Relaxed structures from a DFT study of Mg on Ga's site at the inversion domain boundary of the type IDB* on (10-10) in GaN (P63mc)

They can include metastable forms and reference structures, such as a clean host or a free molecule. Learned potentials proposed many of the starting structures, and made any amorphous part.

A guest at one site (Ga143MgN144, charge -1), relaxed in r2SCAN:
288
Lattice="9.551 0 0 0 10.3685 0 0 0 33.1744" pbc="T T T"
N 0.001 3.191 0.864
N 3.183 3.191 0.864
N 6.367 3.191 0.854
Ga 0 5.144 0.879
Ga 3.184 5.144 0.879
Ga 6.367 5.143 0.876
N 0 8.376 0.868
N 3.184 8.376 0.868
N 6.367 8.375 0.866
Ga 0.001 10.329 0.881
Ga 3.183 10.329 0.881
Ga 6.367 10.328 0.879
N 1.592 0.6 1.788
N 4.776 0.598 1.786
N 7.958 0.598 1.786
Ga 1.592 2.554 1.799
Ga 4.779 2.552 1.788
Ga 7.956 2.552 1.788
N 1.592 5.784 1.785
N 4.777 5.785 1.784
N 7.958 5.785 1.784
Ga 1.592 7.737 1.798
Ga 4.776 7.737 1.796
Ga 7.959 7.737 1.796
N 1.592 3.192 3.622
N 4.785 3.192 3.604
N 7.95 3.192 3.604
Ga 1.592 5.144 3.638
Ga 4.775 5.142 3.636
Ga 7.96 5.142 3.636
N 1.592 8.383 3.625
N 4.779 8.379 3.623
N 7.956 8.379 3.623
Ga 1.592 10.339 3.645
Ga 4.774 10.336 3.642
Ga 7.961 10.335 3.642
N 3.186 0.599 4.55
N 6.367 0.603 4.548
N 9.549 0.599 4.55
Ga 6.367 2.558 4.547
N 3.185 5.792 4.535
N 6.367 5.782 4.548
N 9.55 5.792 4.535
Ga -0.001 7.736 4.543
Ga 3.185 7.736 4.543
Ga 6.367 7.733 4.546
Ga 3.194 2.558 4.555
Ga 9.541 2.558 4.555
N 3.255 3.227 6.335
N 9.48 3.227 6.335
N 6.367 3.197 6.386
Ga 3.195 5.131 6.389
Ga 6.367 5.136 6.404
Ga 9.54 5.131 6.389
N 3.191 8.377 6.375
N 6.367 8.39 6.379
N 9.544 8.377 6.375
Ga 0.015 10.333 6.417
Ga 3.168 10.333 6.417
Ga 6.367 10.336 6.404
N 1.592 0.51 7.309
N 4.777 0.585 7.284
N 7.958 0.585 7.284
Mg 1.592 2.606 7.283
Ga 4.767 2.576 7.261
Ga 7.968 2.576 7.261
N 1.592 5.769 7.27
N 4.781 5.784 7.281
N 7.954 5.784 7.281
Ga 1.592 7.762 7.268
Ga 4.777 7.756 7.268
Ga 7.958 7.756 7.268
Ga 1.592 0.683 9.216
Ga 4.772 0.661 9.225
Ga 7.963 0.661 9.225
N 4.774 2.639 9.225
N 7.961 2.639 9.225
Ga 1.592 5.825 9.215
Ga 4.774 5.839 9.223
Ga 7.961 5.839 9.223
N 1.592 7.807 9.221
N 4.776 7.823 9.221
N 7.959 7.823 9.221
N 1.592 2.626 9.316
N 3.186 0.025 10.124
N 6.367 0.029 10.12
N 9.549 0.025 10.124
Ga 0.008 3.257 10.115
Ga 3.176 3.257 10.115
Ga 6.367 3.263 10.094
N 3.187 5.21 10.121
N 6.367 5.212 10.118
N 9.548 5.21 10.121
Ga 0.004 8.455 10.091
Ga 3.18 8.455 10.091
Ga 6.367 8.455 10.093
Ga 0 5.863 11.949
Ga 3.184 5.863 11.949
Ga 6.367 5.864 11.95
Ga -0.001 0.682 11.95
Ga 3.184 0.682 11.95
Ga 6.367 0.681 11.952
N 3.196 2.629 11.983
N 6.367 2.631 11.958
N 9.539 2.629 11.983
N 0 7.814 11.952
N 3.184 7.814 11.952
N 6.367 7.815 11.951
N 1.592 0.037 12.874
N 4.777 0.036 12.876
N 7.958 0.036 12.876
Ga 1.592 3.263 12.864
Ga 4.781 3.268 12.872
Ga 7.954 3.268 12.872
N 1.592 5.22 12.872
N 4.777 5.224 12.875
N 7.958 5.224 12.875
Ga 1.592 8.453 12.858
Ga 4.775 8.452 12.858
Ga 7.96 8.452 12.858
Ga 1.592 0.679 14.702
Ga 4.776 0.678 14.704
Ga 7.958 0.678 14.704
N 1.592 2.631 14.718
N 4.779 2.631 14.722
N 7.955 2.631 14.722
Ga 1.592 5.861 14.701
Ga 4.776 5.863 14.703
Ga 7.959 5.863 14.703
N 1.592 7.815 14.71
N 4.776 7.816 14.71
N 7.959 7.816 14.71
N 0 0.039 15.63
N 3.184 0.039 15.63
N 6.367 0.039 15.632
Ga 0 3.27 15.623
Ga 3.184 3.27 15.623
Ga 6.367 3.271 15.63
N 0 5.224 15.629
N 3.184 5.224 15.629
N 6.367 5.225 15.631
Ga 0 8.455 15.619
Ga 3.184 8.455 15.619
Ga 6.367 8.455 15.62
Ga 0 0.678 17.46
Ga 3.184 0.678 17.46
Ga 6.367 0.678 17.462
N 0 2.632 17.47
N 3.184 2.632 17.47
N 6.367 2.631 17.474
Ga 0 5.863 17.46
Ga 3.184 5.863 17.46
Ga 6.367 5.863 17.461
N 0 7.816 17.466
N 3.184 7.816 17.466
N 6.367 7.816 17.467
N 1.592 0.04 18.385
N 4.775 0.04 18.386
N 7.96 0.04 18.386
Ga 1.592 3.271 18.379
Ga 4.775 3.271 18.381
Ga 7.96 3.271 18.381
N 1.592 5.224 18.385
N 4.775 5.224 18.385
N 7.96 5.224 18.385
Ga 1.592 8.455 18.377
Ga 4.775 8.455 18.377
Ga 7.96 8.455 18.377
Ga 1.592 0.676 20.22
Ga 4.775 0.676 20.221
Ga 7.959 0.676 20.221
N 1.592 2.631 20.223
N 4.775 2.631 20.224
N 7.96 2.631 20.224
Ga 1.592 5.861 20.22
Ga 4.775 5.861 20.22
Ga 7.959 5.861 20.22
N 1.592 7.815 20.221
N 4.776 7.815 20.221
N 7.959 7.815 20.221
N 0 0.039 21.141
N 3.184 0.039 21.141
N 6.367 0.039 21.141
Ga 0 3.274 21.13
Ga 3.183 3.274 21.13
Ga 6.367 3.274 21.13
N 0 5.224 21.14
N 3.184 5.224 21.14
N 6.367 5.224 21.14
Ga 0 8.458 21.129
Ga 3.184 8.458 21.129
Ga 6.367 8.458 21.129
Ga 0 0.675 22.986
Ga 3.184 0.675 22.986
Ga 6.367 0.675 22.986
N 0 2.62 22.973
N 3.184 2.62 22.973
N 6.367 2.62 22.973
Ga 0 5.86 22.986
Ga 3.184 5.86 22.986
Ga 6.367 5.86 22.986
N 0 7.805 22.972
N 3.184 7.805 22.972
N 6.367 7.805 22.972
N 1.592 0.047 23.868
N 4.776 0.047 23.868
N 7.959 0.047 23.868
Ga 1.592 3.25 23.859
Ga 4.776 3.25 23.859
Ga 7.959 3.25 23.859
N 1.592 5.231 23.867
N 4.776 5.231 23.868
N 7.959 5.231 23.868
Ga 1.592 8.434 23.859
Ga 4.776 8.434 23.859
Ga 7.959 8.434 23.859
N 1.592 3.181 25.803
N 4.776 3.181 25.803
N 7.959 3.181 25.803
Ga 1.592 5.162 25.815
Ga 4.776 5.162 25.815
Ga 7.959 5.162 25.815
N 1.592 8.365 25.803
N 4.776 8.365 25.804
N 7.959 8.365 25.804
Ga 1.592 10.346 25.815
Ga 4.776 10.346 25.815
Ga 7.959 10.346 25.815
N 0 0.607 26.699
N 3.184 0.607 26.699
N 6.367 0.607 26.699
Ga 0 2.552 26.687
Ga 3.184 2.552 26.687
Ga 6.367 2.552 26.687
N 0 5.792 26.699
N 3.184 5.792 26.699
N 6.367 5.792 26.699
Ga 0 7.737 26.688
Ga 3.184 7.737 26.688
Ga 6.367 7.737 26.688
N 0.001 3.189 28.529
N 3.183 3.189 28.529
N 6.367 3.189 28.53
Ga 0 5.139 28.544
Ga 3.184 5.139 28.544
Ga 6.367 5.139 28.544
N 0 8.373 28.531
N 3.184 8.373 28.531
N 6.367 8.373 28.531
Ga 0 10.323 28.544
Ga 3.184 10.323 28.544
Ga 6.367 10.323 28.544
N 1.592 0.598 29.45
N 4.775 0.598 29.449
N 7.959 0.598 29.449
N 1.592 5.782 29.449
N 4.775 5.782 29.449
N 7.959 5.782 29.449
Ga 1.592 2.552 29.452
Ga 4.775 2.552 29.451
Ga 7.96 2.552 29.451
Ga 1.592 7.737 29.454
Ga 4.775 7.737 29.453
Ga 7.959 7.737 29.453
N 1.592 3.19 31.284
N 4.774 3.189 31.282
N 7.961 3.189 31.282
Ga 1.592 5.143 31.296
Ga 4.775 5.142 31.295
Ga 7.96 5.142 31.295
N 1.592 8.374 31.287
N 4.775 8.374 31.286
N 7.96 8.374 31.286
Ga 1.592 10.327 31.297
Ga 4.775 10.327 31.296
Ga 7.96 10.327 31.296
N 0 0.598 32.205
N 3.184 0.598 32.205
N 6.367 0.597 32.203
Ga 0.001 2.552 32.212
Ga 3.183 2.552 32.212
Ga 6.367 2.551 32.206
N 0 5.782 32.204
N 3.184 5.782 32.204
N 6.367 5.783 32.202
Ga 0 7.736 32.214
Ga 3.184 7.736 32.214
Ga 6.367 7.736 32.212

A guest at one site (Ga143MgN144, charge -1), relaxed in r2SCAN:
288
Lattice="9.551 0 0 0 10.3685 0 0 0 33.1744" pbc="T T T"
N 0 3.189 0.869
N 3.185 3.19 0.865
N 6.366 3.19 0.865
Ga 0 5.142 0.881
Ga 3.184 5.142 0.879
Ga 6.367 5.142 0.879
N 0 8.375 0.867
N 3.186 8.372 0.865
N 6.365 8.372 0.865
Ga 0 10.33 0.878
Ga 3.188 10.326 0.871
Ga 6.363 10.326 0.871
N 1.603 0.596 1.765
N 4.776 0.596 1.784
N 7.948 0.596 1.765
Ga 1.594 2.546 1.796
Ga 4.776 2.549 1.795
Ga 7.957 2.546 1.796
N 1.593 5.783 1.785
N 4.776 5.781 1.789
N 7.958 5.783 1.785
Ga 1.592 7.737 1.797
Ga 4.776 7.735 1.796
Ga 7.959 7.737 1.797
N 1.6 3.197 3.62
N 4.776 3.19 3.625
N 7.951 3.197 3.62
Ga 1.593 5.144 3.637
Ga 4.776 5.144 3.641
Ga 7.958 5.144 3.637
N 1.593 8.373 3.622
N 4.776 8.375 3.625
N 7.958 8.373 3.622
Ga 1.58 10.336 3.629
Ga 4.776 10.33 3.64
Ga 7.971 10.336 3.629
N 0 0.625 4.457
N 3.183 0.594 4.545
N 6.368 0.594 4.545
Ga 0 2.534 4.531
Ga 3.182 2.542 4.545
Ga 6.369 2.543 4.545
N 0 5.768 4.541
N 3.184 5.785 4.549
N 6.367 5.785 4.549
Ga 3.181 7.737 4.545
Ga 6.371 7.737 4.545
Ga 0 7.729 4.557
N 0 3.191 6.379
N 3.19 3.204 6.378
N 6.362 3.204 6.378
Ga 0 5.138 6.401
Ga 3.185 5.141 6.402
Ga 6.366 5.141 6.402
N 0 8.308 6.378
N 3.184 8.378 6.383
N 6.367 8.378 6.383
Mg 0 10.339 6.397
Ga 3.176 10.331 6.413
Ga 6.375 10.331 6.413
N 1.661 0.612 7.326
N 4.776 0.581 7.281
N 7.89 0.612 7.326
Ga 1.598 2.549 7.271
Ga 7.953 2.549 7.271
Ga 4.776 2.556 7.263
N 1.598 5.755 7.289
N 4.776 5.775 7.284
N 7.953 5.755 7.289
Ga 1.578 7.749 7.26
Ga 7.973 7.749 7.26
Ga 4.776 7.756 7.265
Ga 1.606 0.664 9.223
Ga 4.776 0.653 9.221
Ga 7.946 0.664 9.223
N 4.776 2.638 9.22
N 1.588 2.657 9.236
N 7.963 2.657 9.236
Ga 1.593 5.839 9.224
Ga 4.776 5.845 9.224
Ga 7.958 5.839 9.224
N 1.594 7.819 9.221
N 4.776 7.826 9.221
N 7.957 7.819 9.221
N 0 0.035 10.122
N 3.192 0.029 10.138
N 6.359 0.029 10.138
Ga 0 3.276 10.102
Ga 3.184 3.269 10.095
Ga 6.367 3.269 10.095
N 0 5.222 10.125
N 3.188 5.216 10.124
N 6.364 5.216 10.124
Ga 0 8.46 10.086
Ga 3.182 8.456 10.094
Ga 6.369 8.456 10.094
Ga 0 0.684 11.948
Ga 3.187 0.684 11.958
Ga 6.364 0.684 11.958
N 0 2.635 11.962
N 3.186 2.635 11.958
N 6.365 2.635 11.958
Ga 0 5.873 11.952
Ga 3.184 5.869 11.953
Ga 6.367 5.869 11.953
N 0 7.822 11.952
N 3.184 7.818 11.955
N 6.367 7.818 11.955
N 1.592 0.042 12.877
N 4.776 0.041 12.885
N 7.959 0.042 12.877
Ga 1.592 3.271 12.862
Ga 4.776 3.271 12.864
Ga 7.959 3.271 12.862
N 1.592 5.226 12.874
N 4.776 5.226 12.876
N 7.959 5.226 12.874
Ga 1.592 8.457 12.859
Ga 4.776 8.456 12.861
Ga 7.96 8.457 12.859
Ga 1.592 0.682 14.705
Ga 4.776 0.682 14.71
Ga 7.96 0.682 14.705
N 1.593 2.635 14.713
N 4.776 2.635 14.715
N 7.959 2.635 14.713
Ga 1.592 5.866 14.703
Ga 4.776 5.866 14.705
Ga 7.959 5.866 14.703
N 1.592 7.819 14.71
N 4.776 7.819 14.712
N 7.959 7.819 14.71
N 0 0.043 15.631
N 3.183 0.042 15.633
N 6.369 0.042 15.633
Ga 0 3.273 15.621
Ga 3.184 3.273 15.622
Ga 6.368 3.273 15.622
N 0 5.227 15.629
N 3.183 5.227 15.63
N 6.368 5.227 15.63
Ga 0 8.458 15.62
Ga 3.183 8.458 15.621
Ga 6.368 8.458 15.621
Ga 0 0.681 17.462
Ga 3.183 0.681 17.463
Ga 6.368 0.681 17.463
N 0 2.634 17.467
N 3.184 2.634 17.468
N 6.368 2.634 17.468
Ga 0 5.865 17.46
Ga 3.184 5.865 17.461
Ga 6.368 5.865 17.461
N 0 7.819 17.466
N 3.184 7.818 17.466
N 6.368 7.818 17.466
N 1.592 0.042 18.386
N 4.776 0.042 18.386
N 7.96 0.042 18.386
Ga 1.592 3.273 18.379
Ga 4.776 3.273 18.379
Ga 7.96 3.273 18.379
N 1.592 5.226 18.385
N 4.776 5.226 18.385
N 7.96 5.226 18.385
Ga 1.592 8.457 18.378
Ga 4.776 8.457 18.378
Ga 7.959 8.457 18.378
Ga 1.592 0.678 20.221
Ga 4.776 0.678 20.221
Ga 7.959 0.678 20.221
N 1.592 2.632 20.222
N 4.776 2.632 20.222
N 7.959 2.632 20.222
Ga 1.592 5.862 20.221
Ga 4.776 5.862 20.221
Ga 7.959 5.862 20.221
N 1.592 7.816 20.221
N 4.776 7.816 20.221
N 7.959 7.816 20.221
N 0 0.04 21.14
N 3.184 0.04 21.14
N 6.368 0.04 21.14
Ga 0 3.275 21.13
Ga 3.184 3.275 21.13
Ga 6.368 3.275 21.13
N 0 5.225 21.14
N 3.184 5.225 21.14
N 6.368 5.225 21.14
Ga 0 8.459 21.13
Ga 3.184 8.459 21.13
Ga 6.367 8.459 21.13
Ga 0 0.676 22.986
Ga 3.184 0.676 22.986
Ga 6.367 0.676 22.986
N 0 2.621 22.971
N 3.184 2.621 22.971
N 6.367 2.621 22.971
Ga 0 5.86 22.986
Ga 3.184 5.86 22.986
Ga 6.367 5.86 22.986
N 0 7.805 22.971
N 3.184 7.805 22.971
N 6.367 7.805 22.971
N 1.592 0.046 23.867
N 4.776 0.046 23.867
N 7.959 0.046 23.867
Ga 1.592 3.249 23.859
Ga 4.776 3.249 23.859
Ga 7.959 3.249 23.859
N 1.592 5.231 23.867
N 4.776 5.231 23.867
N 7.959 5.231 23.867
Ga 1.592 8.434 23.858
Ga 4.776 8.434 23.858
Ga 7.959 8.434 23.858
N 1.592 3.18 25.803
N 4.776 3.18 25.803
N 7.959 3.18 25.803
Ga 1.592 5.161 25.815
Ga 4.776 5.161 25.815
Ga 7.959 5.161 25.815
N 1.592 8.364 25.802
N 4.776 8.364 25.802
N 7.959 8.364 25.802
Ga 1.592 10.346 25.814
Ga 4.776 10.346 25.814
Ga 7.96 10.346 25.814
N 0 0.607 26.698
N 3.183 0.607 26.697
N 6.368 0.607 26.697
Ga 0 2.552 26.688
Ga 3.184 2.552 26.687
Ga 6.368 2.552 26.687
N 0 5.791 26.699
N 3.184 5.791 26.699
N 6.368 5.791 26.699
Ga 0 7.736 26.688
Ga 3.184 7.736 26.687
Ga 6.368 7.736 26.687
N 0 3.188 28.53
N 3.183 3.188 28.53
N 6.368 3.188 28.53
Ga 0 5.138 28.545
Ga 3.183 5.138 28.544
Ga 6.368 5.138 28.544
N 0 8.372 28.53
N 3.183 8.372 28.529
N 6.368 8.372 28.529
Ga 0 10.322 28.544
Ga 3.183 10.322 28.542
Ga 6.368 10.322 28.542
N 1.592 0.597 29.447
N 4.776 0.597 29.443
N 7.959 0.597 29.447
N 1.592 5.781 29.45
N 4.776 5.781 29.448
N 7.959 5.781 29.45
Ga 1.592 2.551 29.454
Ga 4.776 2.551 29.452
Ga 7.959 2.551 29.454
Ga 1.592 7.735 29.454
Ga 4.776 7.735 29.452
Ga 7.959 7.735 29.454
N 1.592 3.188 31.286
N 4.776 3.188 31.284
N 7.959 3.188 31.286
Ga 1.592 5.141 31.297
Ga 4.776 5.141 31.296
Ga 7.959 5.141 31.297
N 1.592 8.372 31.285
N 4.776 8.371 31.283
N 7.959 8.372 31.285
Ga 1.592 10.326 31.295
Ga 4.776 10.325 31.289
Ga 7.959 10.326 31.295
N 0 0.597 32.2
N 3.187 0.596 32.196
N 6.364 0.596 32.196
Ga 0 2.549 32.215
Ga 3.184 2.549 32.212
Ga 6.367 2.549 32.212
N 0 5.781 32.205
N 3.184 5.78 32.204
N 6.367 5.78 32.204
Ga 0 7.735 32.214
Ga 3.184 7.733 32.212
Ga 6.367 7.733 32.212

A guest at one site (Ga143MgN144, charge -1), relaxed in r2SCAN:
288
Lattice="9.551 0 0 0 10.3685 0 0 0 33.1744" pbc="T T T"
N 3.192 3.196 0.848
N 6.358 3.196 0.848
N 0 3.196 0.866
Ga 0 5.147 0.881
Ga 3.182 5.145 0.879
Ga 6.368 5.145 0.879
N 0 8.386 0.869
N 3.186 8.383 0.867
N 6.364 8.383 0.867
Ga 0 10.342 0.885
Ga 3.182 10.338 0.882
Ga 6.368 10.338 0.882
N 1.594 0.605 1.789
N 4.775 0.608 1.789
N 7.956 0.605 1.789
Ga 1.601 2.567 1.804
Ga 4.775 2.566 1.795
Ga 7.949 2.567 1.804
N 1.592 5.797 1.78
N 4.775 5.788 1.79
N 7.958 5.797 1.78
Ga 1.592 7.742 1.793
Ga 4.775 7.742 1.796
Ga 7.958 7.742 1.793
N 1.661 3.227 3.586
N 4.775 3.195 3.631
N 7.89 3.227 3.586
Ga 1.6 5.139 3.63
Ga 4.775 5.144 3.639
Ga 7.95 5.139 3.63
N 1.598 8.369 3.625
N 4.775 8.386 3.628
N 7.952 8.369 3.625
Ga 1.576 10.335 3.645
Ga 4.775 10.343 3.638
Ga 7.974 10.335 3.645
Ga 3.174 2.562 4.528
Ga 6.377 2.562 4.528
Ga 0 7.736 4.542
Ga 3.185 7.738 4.541
Ga 6.366 7.738 4.541
N 0 0.53 4.554
N 3.184 0.603 4.551
N 6.367 0.603 4.551
Mg 0 2.574 4.552
N 0 5.783 4.551
N 3.189 5.796 4.555
N 6.361 5.796 4.555
N 3.182 3.202 6.391
N 6.368 3.202 6.391
Ga 0 5.14 6.408
Ga 3.182 5.145 6.393
Ga 6.368 5.145 6.393
N 0 8.377 6.395
N 3.185 8.394 6.387
N 6.365 8.394 6.387
Ga 0 10.331 6.38
Ga 3.18 10.341 6.394
Ga 6.37 10.341 6.394
N 0 3.236 6.489
N 1.591 0.588 7.29
N 4.775 0.592 7.285
N 7.959 0.588 7.29
Ga 1.581 2.58 7.281
Ga 4.775 2.573 7.265
Ga 7.969 2.58 7.281
N 1.6 5.788 7.283
N 4.775 5.776 7.283
N 7.95 5.788 7.283
Ga 1.593 7.759 7.268
Ga 4.775 7.757 7.264
Ga 7.957 7.759 7.268
Ga 1.593 0.651 9.223
Ga 4.775 0.656 9.221
Ga 7.957 0.651 9.223
N 1.6 2.626 9.246
N 4.775 2.636 9.226
N 7.95 2.626 9.246
Ga 1.593 5.838 9.218
Ga 4.775 5.837 9.219
Ga 7.957 5.838 9.218
N 1.592 7.821 9.227
N 4.775 7.819 9.222
N 7.958 7.821 9.227
N 0 0.023 10.122
N 3.186 0.022 10.122
N 6.364 0.022 10.122
Ga 0 3.26 10.092
Ga 3.186 3.262 10.102
Ga 6.364 3.262 10.102
N 0 5.208 10.115
N 3.184 5.209 10.12
N 6.366 5.209 10.12
Ga 0 8.449 10.095
Ga 3.184 8.448 10.096
Ga 6.366 8.448 10.096
Ga 0 5.86 11.947
Ga 0 0.679 11.95
Ga 3.184 0.677 11.952
Ga 6.366 0.677 11.952
N 0 2.628 11.957
N 3.186 2.627 11.961
N 6.364 2.627 11.961
Ga 3.184 5.861 11.95
Ga 6.367 5.861 11.95
N 0 7.81 11.954
N 3.184 7.811 11.954
N 6.366 7.811 11.954
N 1.591 0.034 12.872
N 4.775 0.034 12.874
N 7.959 0.034 12.872
Ga 1.591 3.264 12.862
Ga 4.775 3.265 12.867
Ga 7.959 3.264 12.862
N 1.591 5.219 12.871
N 4.775 5.219 12.873
N 7.959 5.219 12.871
Ga 1.591 8.449 12.86
Ga 4.775 8.449 12.862
Ga 7.959 8.449 12.86
Ga 1.591 0.675 14.703
Ga 4.775 0.675 14.704
Ga 7.959 0.675 14.703
N 1.591 2.628 14.711
N 4.775 2.628 14.714
N 7.959 2.628 14.711
Ga 1.591 5.859 14.702
Ga 4.775 5.86 14.703
Ga 7.959 5.859 14.702
N 1.591 7.813 14.709
N 4.775 7.813 14.71
N 7.959 7.813 14.709
N -0.001 0.036 15.627
N 3.183 0.036 15.628
N 6.367 0.036 15.628
Ga -0.001 3.267 15.621
Ga 3.183 3.267 15.622
Ga 6.367 3.267 15.622
N -0.001 5.221 15.627
N 3.183 5.221 15.627
N 6.367 5.221 15.627
Ga -0.001 8.451 15.62
Ga 3.183 8.451 15.621
Ga 6.367 8.451 15.621
Ga -0.001 0.675 17.46
Ga 3.183 0.675 17.461
Ga 6.367 0.675 17.461
N -0.001 2.629 17.465
N 3.183 2.629 17.466
N 6.367 2.629 17.466
Ga -0.001 5.86 17.46
Ga 3.183 5.86 17.46
Ga 6.367 5.86 17.46
N -0.001 7.813 17.464
N 3.183 7.813 17.464
N 6.367 7.813 17.464
N 1.591 0.037 18.383
N 4.775 0.037 18.382
N 7.959 0.037 18.383
Ga 1.591 3.268 18.379
Ga 4.775 3.268 18.379
Ga 7.959 3.268 18.379
N 1.591 5.221 18.382
N 4.775 5.221 18.382
N 7.959 5.221 18.382
Ga 1.591 8.452 18.378
Ga 4.775 8.452 18.378
Ga 7.959 8.452 18.378
Ga 1.591 0.674 20.221
Ga 4.775 0.674 20.221
Ga 7.959 0.674 20.221
N 1.591 2.628 20.219
N 4.775 2.628 20.219
N 7.959 2.628 20.219
Ga 1.591 5.858 20.22
Ga 4.775 5.858 20.22
Ga 7.959 5.858 20.22
N 1.591 7.813 20.219
N 4.775 7.813 20.219
N 7.959 7.813 20.219
N -0.001 0.037 21.138
N 3.183 0.037 21.138
N 6.367 0.037 21.138
Ga -0.001 3.271 21.13
Ga 3.183 3.271 21.13
Ga 6.367 3.271 21.13
N -0.001 5.221 21.137
N 3.183 5.221 21.137
N 6.367 5.221 21.137
Ga -0.001 8.455 21.13
Ga 3.183 8.455 21.13
Ga 6.367 8.455 21.13
Ga -0.001 0.673 22.986
Ga 3.183 0.673 22.987
Ga 6.367 0.673 22.987
N -0.001 2.618 22.969
N 3.183 2.618 22.969
N 6.367 2.618 22.969
Ga -0.001 5.857 22.986
Ga 3.183 5.857 22.986
Ga 6.367 5.857 22.986
N -0.001 7.802 22.969
N 3.183 7.802 22.97
N 6.367 7.802 22.97
N 1.591 0.044 23.865
N 4.775 0.044 23.865
N 7.959 0.044 23.865
Ga 1.591 3.247 23.859
Ga 4.775 3.247 23.859
Ga 7.959 3.247 23.859
N 1.591 5.229 23.865
N 4.775 5.229 23.865
N 7.959 5.229 23.865
Ga 1.591 8.431 23.86
Ga 4.775 8.431 23.86
Ga 7.959 8.431 23.86
N 1.591 3.179 25.8
N 4.775 3.179 25.8
N 7.959 3.179 25.8
Ga 1.591 5.161 25.815
Ga 4.775 5.161 25.815
Ga 7.959 5.161 25.815
N 1.591 8.364 25.802
N 4.775 8.364 25.802
N 7.959 8.364 25.802
Ga 1.591 10.345 25.816
Ga 4.775 10.345 25.816
Ga 7.959 10.345 25.816
N -0.001 0.607 26.697
N 3.183 0.607 26.696
N 6.367 0.607 26.696
Ga -0.001 2.552 26.688
Ga 3.182 2.552 26.687
Ga 6.367 2.552 26.687
N -0.001 5.791 26.697
N 3.183 5.791 26.696
N 6.367 5.791 26.696
Ga -0.001 7.736 26.69
Ga 3.183 7.736 26.689
Ga 6.367 7.736 26.689
N -0.001 3.19 28.527
N 3.182 3.19 28.525
N 6.368 3.19 28.525
Ga -0.001 5.14 28.546
Ga 3.183 5.14 28.545
Ga 6.367 5.14 28.545
N -0.001 8.374 28.53
N 3.183 8.374 28.529
N 6.367 8.374 28.529
Ga -0.001 10.325 28.546
Ga 3.183 10.324 28.545
Ga 6.367 10.324 28.545
N 1.591 0.6 29.448
N 4.775 0.599 29.446
N 7.959 0.6 29.448
Ga 4.775 2.554 29.448
N 1.591 5.785 29.448
N 4.775 5.785 29.446
N 7.958 5.784 29.448
Ga 1.591 2.555 29.453
Ga 7.959 2.555 29.453
Ga 1.591 7.739 29.456
Ga 4.775 7.739 29.454
Ga 7.959 7.739 29.456
N 1.591 3.194 31.282
N 4.775 3.194 31.272
N 7.959 3.194 31.282
Ga 1.591 5.146 31.298
Ga 4.775 5.146 31.295
Ga 7.959 5.146 31.298
N 1.591 8.378 31.286
N 4.775 8.377 31.284
N 7.959 8.378 31.286
Ga 1.591 10.332 31.299
Ga 4.775 10.33 31.296
Ga 7.959 10.332 31.299
N 0 0.603 32.204
N 3.184 0.602 32.202
N 6.366 0.602 32.202
Ga 0 2.558 32.218
Ga 3.186 2.556 32.206
Ga 6.364 2.556 32.206
N 0 5.788 32.203
N 3.184 5.788 32.203
N 6.366 5.788 32.203
Ga 0 7.741 32.218
Ga 3.184 7.741 32.215
Ga 6.366 7.741 32.215
